Relaxed point defects in ZnAlLi2GaS5 (C2)

Each is one defect in a periodic cell, named by the atoms that it adds and removes. Nearby atoms may have rearranged, and its site needn't be the most stable one. Unless it was free, the lattice is the bulk crystal's, which may come from another functional.

P in place of one S atom (Al6Ga6Li12PS29Zn6, charge +3), loosely relaxed in r2SCAN+rVV10:
60
Lattice="5.9084 8.2111 -0.0036 5.9084 -8.2111 -0.0036 -0.457 0 -12.0735" pbc="T T T"
S 5.418 4.018 -12.075
Zn 7.355 5.239 -11.86
Zn 7.322 -5.334 -11.519
Zn 7.196 0.109 -11.531
S 3.131 -4.068 -10.847
S 8.979 -1.228 -10.833
S 3.096 1.438 -10.842
Al 10.796 -0.005 -10.662
Al 4.885 -2.741 -10.301
Al 4.925 2.604 -10.261
S 6.573 -4.062 -9.8
S 6.637 1.351 -9.707
S 6.327 6.927 -9.481
Li 8.391 -2.733 -9.062
Li 2.527 -0.031 -9.093
Li 8.38 2.748 -9.082
S 4.324 -1.446 -8.55
S 4.304 3.993 -8.56
P 5.412 -7.873 -8.341
Li 6.142 -0.023 -7.87
Li 6.33 -4.973 -7.754
Li 6.207 5.269 -7.756
S 1.199 1.074 -7.335
S 8 -1.391 -7.158
S 8.127 4.031 -7.159
Ga 3.851 -2.673 -6.684
Ga 4.31 3.078 -6.557
Ga 9.882 -0.376 -6.501
S 5.753 1.496 -6.043
S 5.592 -3.889 -5.918
S 5.586 6.435 -5.746
Ga 7.411 -2.673 -5.382
Ga 7.636 2.669 -5.399
Ga 1.295 -0.271 -5.35
S 3.299 -1.219 -5.043
S 9.396 1.276 -5.016
S 3.138 3.945 -4.931
Li 5.201 -5.485 -4.185
Li 5.183 0.017 -4.202
Li 5.038 5.106 -3.877
S 1.028 1.17 -3.629
S 7.102 3.923 -3.556
S 7.025 -1.415 -3.545
Li 2.951 -2.667 -3.117
Li 8.886 -0.013 -3.049
Li 2.848 2.58 -2.989
S 4.747 -4.035 -2.381
S 10.639 -1.407 -2.299
S 4.742 1.375 -2.35
Al 0.533 -0.117 -1.886
Al 6.468 -2.776 -1.837
Al 6.485 2.607 -1.843
S 8.256 -4.025 -1.263
S 2.331 -1.268 -1.166
S 8.282 1.426 -1.227
Zn 4.093 -5.345 -0.675
Zn 4.133 0.108 -0.579
Zn 4.055 5.561 -0.548
S 5.968 -6.806 -0.163
S 5.898 -1.398 -0.026

P in place of one S atom (Al6Ga6Li12PS29Zn6, charge +2, atomic moments summing to 0.5 μB), loosely relaxed in r2SCAN+rVV10:
60
Lattice="5.9084 8.2111 -0.0036 5.9084 -8.2111 -0.0036 -0.457 0 -12.0735" pbc="T T T"
S 5.405 3.997 -12.061
Zn 7.234 0.162 -11.514
Zn 7.219 5.501 -11.499
Zn 1.288 2.022 -11.167
S 3.136 -4.066 -10.901
P 6.815 -3.964 -10.759
S 8.919 -1.316 -10.808
S 3.256 1.156 -10.776
Al 4.797 -2.642 -10.5
Al 10.751 -0.165 -10.213
Al 4.91 2.623 -10.228
S 0.671 -1.431 -9.731
S 6.656 1.397 -9.715
Li 8.482 2.72 -9.031
Li 8.52 -2.699 -8.921
Li 2.582 -0.243 -8.929
S 4.532 -1.576 -8.569
S 10.327 1.271 -8.546
S 4.275 3.93 -8.515
Li 6.203 0.02 -7.857
Li 6.121 5.402 -7.855
Li 6.238 -5.672 -7.716
S 8.045 4.125 -7.174
S 8.068 -1.296 -7.124
S 2.2 1.285 -7.133
Ga 3.928 -2.79 -6.695
Ga 9.851 0.037 -6.632
Ga 3.909 2.693 -6.605
S 5.779 -4.003 -6.142
S 5.697 6.925 -6.051
S 5.733 1.483 -6.037
Ga 7.526 -2.719 -5.441
Ga 1.612 -0.088 -5.408
Ga 7.518 2.756 -5.426
S 3.418 -1.398 -4.966
S 9.301 1.427 -4.933
S 3.321 4.094 -4.897
Li 5.291 -5.488 -4.31
Li 5.212 5.415 -4.256
Li 5.229 0.006 -4.231
S 7.049 -1.486 -3.568
S 1.059 1.153 -3.554
S 7.019 3.999 -3.57
Li 2.973 -2.819 -3.098
Li 8.861 -0.005 -3.078
Li 2.812 2.659 -3.074
S 4.832 -4.15 -2.409
S 10.581 -1.476 -2.361
S 4.68 1.453 -2.412
Al 0.51 -0.219 -1.87
Al 6.439 2.671 -1.858
Al 6.35 -2.688 -1.843
S 2.313 -1.395 -1.256
S 8.232 1.436 -1.27
Zn 3.994 0.104 -0.754
Zn 4.07 -5.382 -0.669
S 8.004 -3.889 -0.672
Zn 4.208 5.599 -0.483
S 5.828 -1.243 -0.143
S 5.787 -7.066 -0.031

P in place of one S atom (Al6Ga6Li12PS29Zn6, charge +1), loosely relaxed in r2SCAN+rVV10:
60
Lattice="5.9084 8.2111 -0.0036 5.9084 -8.2111 -0.0036 -0.457 0 -12.0735" pbc="T T T"
S 5.383 4.011 -12.059
Zn 7.212 0.13 -11.498
Zn 7.194 5.502 -11.505
Zn 1.191 2.18 -11.146
S 3.069 -4.085 -10.908
S 8.973 -1.24 -10.811
S 3.178 1.224 -10.801
P 6.889 -3.883 -10.527
Al 4.831 -2.775 -10.485
Al 10.785 -0.109 -10.242
Al 4.866 2.63 -10.226
S 0.68 -1.404 -9.74
S 6.602 1.38 -9.715
Li 8.516 -2.717 -9.021
Li 2.595 -0.212 -8.974
Li 8.454 2.689 -9.042
S 4.484 -1.61 -8.59
S 10.352 1.296 -8.538
S 4.327 3.947 -8.483
Li 6.323 -5.571 -7.896
Li 6.186 -0.035 -7.868
Li 6.157 5.416 -7.869
S 8.047 4.097 -7.161
S 8.086 -1.331 -7.139
S 2.207 1.296 -7.148
Ga 3.932 -2.8 -6.707
Ga 9.857 0.032 -6.656
Ga 3.928 2.687 -6.604
S 5.786 -4.024 -6.161
S 5.708 6.926 -6.055
S 5.737 1.447 -6.026
Ga 7.533 -2.741 -5.438
Ga 1.621 -0.074 -5.422
Ga 7.516 2.731 -5.414
S 3.415 -1.408 -4.971
S 9.299 1.399 -4.928
S 3.323 4.066 -4.876
Li 5.29 -5.494 -4.311
Li 5.211 5.408 -4.259
Li 5.236 -0.022 -4.198
S 1.077 1.158 -3.562
S 7.018 3.985 -3.561
S 7.046 -1.544 -3.535
Li 2.982 -2.826 -3.085
Li 8.841 -0.029 -3.065
Li 2.784 2.704 -2.966
S 4.833 -4.168 -2.387
S 10.589 -1.48 -2.375
S 4.665 1.442 -2.398
Al 0.506 -0.213 -1.879
Al 6.38 -2.743 -1.768
Al 6.415 2.67 -1.838
S 2.304 -1.393 -1.26
S 8.199 1.422 -1.261
Zn 3.99 0.099 -0.715
Zn 4.058 -5.41 -0.649
S 8.036 -3.862 -0.566
Zn 4.142 5.624 -0.486
S 5.8 -7.053 -0.076
S 5.799 -1.277 -0.106

P in place of one S atom (Al12Ga12Li24PS59Zn12, charge -1), relaxed in r2SCAN+rVV10:
120
Lattice="11.8168 -5.4741 -0.0072 -0.457 -5.4741 -12.0735 11.8168 10.9481 -0.0072" pbc="T T T"
S 11.357 -4.19 -12.078
S 5.446 -1.455 -12.072
S 17.273 -1.459 -12.083
S 11.362 1.271 -12.079
Zn 13.068 -8.227 -11.505
Zn 7.255 -5.43 -11.488
Zn 13.147 -2.691 -11.497
Zn 7.244 0.049 -11.493
Zn 19.101 0.056 -11.504
Zn 13.167 2.812 -11.494
S 9.011 -6.799 -10.878
S 14.926 -4.057 -10.871
S 9.013 -1.334 -10.862
S 14.926 1.399 -10.866
S 3.118 -4.069 -10.848
S 20.814 -1.363 -10.843
Al 10.803 -5.59 -10.266
Al 4.898 -2.852 -10.264
Al 16.714 -2.835 -10.274
Al 10.801 -0.103 -10.272
Al 16.72 2.625 -10.286
Al 10.819 5.378 -10.304
S 12.541 -6.829 -9.74
S 6.615 -4.125 -9.734
S 12.505 -1.393 -9.739
S 6.588 1.333 -9.73
S 18.427 1.344 -9.744
S 12.493 4.033 -9.705
Li 14.359 -5.517 -9.051
Li 20.274 2.681 -9.064
Li 14.317 5.404 -9.064
Li 8.435 -2.787 -9.036
Li 14.336 -0.053 -9.048
Li 8.419 2.672 -9.03
S 10.265 -4.243 -8.532
S 4.368 -1.512 -8.529
S 16.182 -1.5 -8.536
S 10.261 1.216 -8.524
S 22.083 1.201 -8.516
S 16.177 3.956 -8.548
Li 12.06 -8.242 -7.906
Li 6.158 -5.512 -7.874
Li 12.061 -2.77 -7.865
Li 6.151 -0.034 -7.851
Li 17.981 -0.025 -7.872
Li 12.054 2.688 -7.844
S 13.938 -4.107 -7.166
S 8.025 -6.854 -7.147
S 2.109 -4.124 -7.148
S 8.019 -1.382 -7.138
S 13.937 1.355 -7.148
S 8.018 4.093 -7.138
Ga 9.792 -5.491 -6.671
Ga 3.88 -2.766 -6.675
Ga 15.697 -2.749 -6.674
Ga 9.789 -0.028 -6.659
Ga 15.702 2.721 -6.679
Ga 9.788 5.453 -6.657
S 11.589 -6.757 -6.067
S 5.681 -4.025 -6.046
S 11.593 -1.277 -6.038
S 5.674 1.464 -6.034
S 17.498 1.464 -6.048
S 11.582 4.186 -6.027
Ga 13.384 -5.495 -5.438
Ga 7.473 -2.763 -5.407
Ga 13.39 -0.016 -5.411
Ga 7.475 2.719 -5.409
Ga 19.3 2.721 -5.418
Ga 13.385 5.444 -5.424
S 3.335 -1.385 -4.951
S 9.246 -4.115 -4.934
S 15.155 -1.38 -4.934
S 9.243 1.361 -4.934
S 21.054 1.353 -4.928
S 15.16 4.097 -4.945
Li 11.117 -2.765 -4.192
Li 5.188 -0.032 -4.215
Li 17.022 -0.029 -4.226
Li 11.114 2.697 -4.208
Li 17.03 5.437 -4.226
Li 11.124 8.163 -4.249
S 12.909 -4.271 -3.584
S 6.978 -1.515 -3.551
S 12.915 1.23 -3.552
S 18.825 3.965 -3.553
S 12.912 6.686 -3.559
S 6.995 3.963 -3.544
Li 14.751 2.684 -3.05
Li 14.747 8.149 -3.063
Li 14.717 -2.795 -3.028
Li 8.812 -0.048 -3.043
Li 8.836 5.416 -3.031
Li 20.682 5.412 -3.032
S 10.635 -1.356 -2.354
S 16.582 1.351 -2.356
S 22.499 4.033 -2.392
S 16.561 6.802 -2.359
S 4.749 1.343 -2.342
S 10.666 4.076 -2.34
Al 12.358 -5.57 -1.79
Al 6.45 -2.856 -1.816
Al 12.368 -0.114 -1.818
Al 6.451 2.633 -1.806
Al 18.289 2.632 -1.818
Al 12.373 5.367 -1.813
S 8.236 -4.066 -1.233
S 2.358 -1.366 -1.245
S 14.162 -1.319 -1.211
S 8.241 1.408 -1.221
S 14.162 4.135 -1.226
S 8.256 6.876 -1.217
Zn 10.105 -2.752 -0.586
Zn 4.075 0.048 -0.583
Zn 15.913 0.057 -0.603
Zn 10.017 2.774 -0.588
Zn 15.927 5.519 -0.593
Zn 10.016 8.289 -0.592
P 11.816 -4.184 -0.011
S 5.902 -1.461 -0.01

P in place of one S atom (Al12Ga12Li24PS59Zn12, atomic moments summing to 0.6 μB), relaxed in r2SCAN+rVV10:
120
Lattice="11.8168 -5.4741 -0.0072 -0.457 -5.4741 -12.0735 11.8168 10.9481 -0.0072" pbc="T T T"
S 5.457 -6.946 -12.073
S 17.273 -1.473 -12.08
S 11.359 1.262 -12.078
Zn 13.103 -8.104 -11.541
Zn 7.232 -5.418 -11.498
Zn 13.162 -2.682 -11.498
Zn 7.25 0.043 -11.491
Zn 19.079 0.029 -11.484
Zn 13.155 2.78 -11.496
S 3.043 -4.074 -10.888
S 14.919 -4.076 -10.871
S 9.006 -1.347 -10.853
S 14.918 1.388 -10.861
S 8.997 -6.784 -10.83
S 20.794 -1.396 -10.844
Al 10.794 -5.559 -10.259
Al 16.71 -2.853 -10.27
Al 4.851 -2.849 -10.285
Al 10.799 -0.117 -10.268
Al 16.707 2.616 -10.271
Al 10.765 5.323 -10.251
S 12.496 -6.864 -9.734
S 6.557 -4.139 -9.744
S 12.509 -1.401 -9.737
S 6.586 1.317 -9.729
S 18.417 1.333 -9.74
S 12.499 4.044 -9.727
Li 14.341 -5.532 -9.051
Li 14.316 5.406 -9.053
Li 8.399 -2.8 -9.035
Li 14.338 -0.063 -9.039
Li 8.406 2.65 -9.008
Li 20.249 2.666 -9.03
S 10.259 -4.234 -8.523
S 4.345 -1.526 -8.538
S 16.181 -1.516 -8.537
S 10.266 1.215 -8.53
S 22.065 1.188 -8.509
S 16.17 3.96 -8.543
Li 12.043 -8.27 -7.872
Li 6.151 -5.517 -7.86
Li 12.062 -2.765 -7.858
Li 6.139 -0.048 -7.854
Li 17.971 -0.034 -7.861
Li 12.054 2.692 -7.846
S 13.934 -4.114 -7.172
S 13.934 1.36 -7.152
S 8.024 -6.853 -7.138
S 2.105 -4.129 -7.147
S 8.016 -1.38 -7.139
S 8.013 4.089 -7.13
Ga 9.793 -5.497 -6.661
Ga 3.878 -2.776 -6.671
Ga 15.699 -2.763 -6.675
Ga 9.791 -0.028 -6.666
Ga 15.7 2.72 -6.674
Ga 9.779 5.447 -6.639
S 11.593 -6.757 -6.061
S 5.684 -4.019 -6.043
S 11.593 -1.275 -6.034
S 5.676 1.453 -6.036
S 17.501 1.471 -6.046
S 11.584 4.191 -6.03
Ga 13.399 -5.503 -5.447
Ga 7.485 -2.769 -5.413
Ga 13.395 -0.019 -5.423
Ga 7.475 2.705 -5.412
Ga 19.304 2.717 -5.413
Ga 13.385 5.444 -5.419
S 9.257 -4.118 -4.928
S 3.347 -1.391 -4.949
S 15.161 -1.378 -4.947
S 9.249 1.353 -4.937
S 21.06 1.354 -4.918
S 15.162 4.099 -4.945
Li 11.142 -2.788 -4.218
Li 5.21 -0.048 -4.218
Li 17.034 -0.036 -4.235
Li 11.112 2.7 -4.22
Li 17.037 5.432 -4.231
Li 11.128 8.165 -4.238
S 12.931 -4.288 -3.583
S 12.916 1.239 -3.563
S 12.921 6.689 -3.552
S 7.011 -1.525 -3.543
S 7.001 3.95 -3.547
S 18.83 3.964 -3.549
Li 14.752 -2.811 -3.064
Li 14.76 2.685 -3.056
Li 14.793 8.115 -3.073
Li 8.842 -0.061 -3.049
Li 8.838 5.405 -3.035
Li 20.682 5.411 -3.039
S 10.685 -1.39 -2.351
S 16.588 1.344 -2.367
S 22.495 4.043 -2.365
S 4.764 1.326 -2.344
S 10.671 4.071 -2.348
S 16.629 6.787 -2.336
Al 12.413 -5.628 -1.835
Al 6.508 -2.855 -1.797
Al 12.388 -0.087 -1.826
Al 6.467 2.617 -1.814
Al 18.295 2.625 -1.82
Al 12.378 5.36 -1.815
S 14.186 -1.312 -1.257
S 8.319 -4.074 -1.189
S 2.385 -1.401 -1.244
S 8.264 1.394 -1.225
S 14.173 4.133 -1.232
S 8.259 6.862 -1.221
Zn 4.099 0.022 -0.599
Zn 15.948 0.066 -0.603
Zn 10.019 2.787 -0.589
Zn 15.933 5.51 -0.585
Zn 10.02 8.253 -0.588
Zn 10.075 -2.632 -0.545
P 11.817 -4.238 -0.007
S 11.82 1.282 -0.006
S 5.903 4.007 -0.008
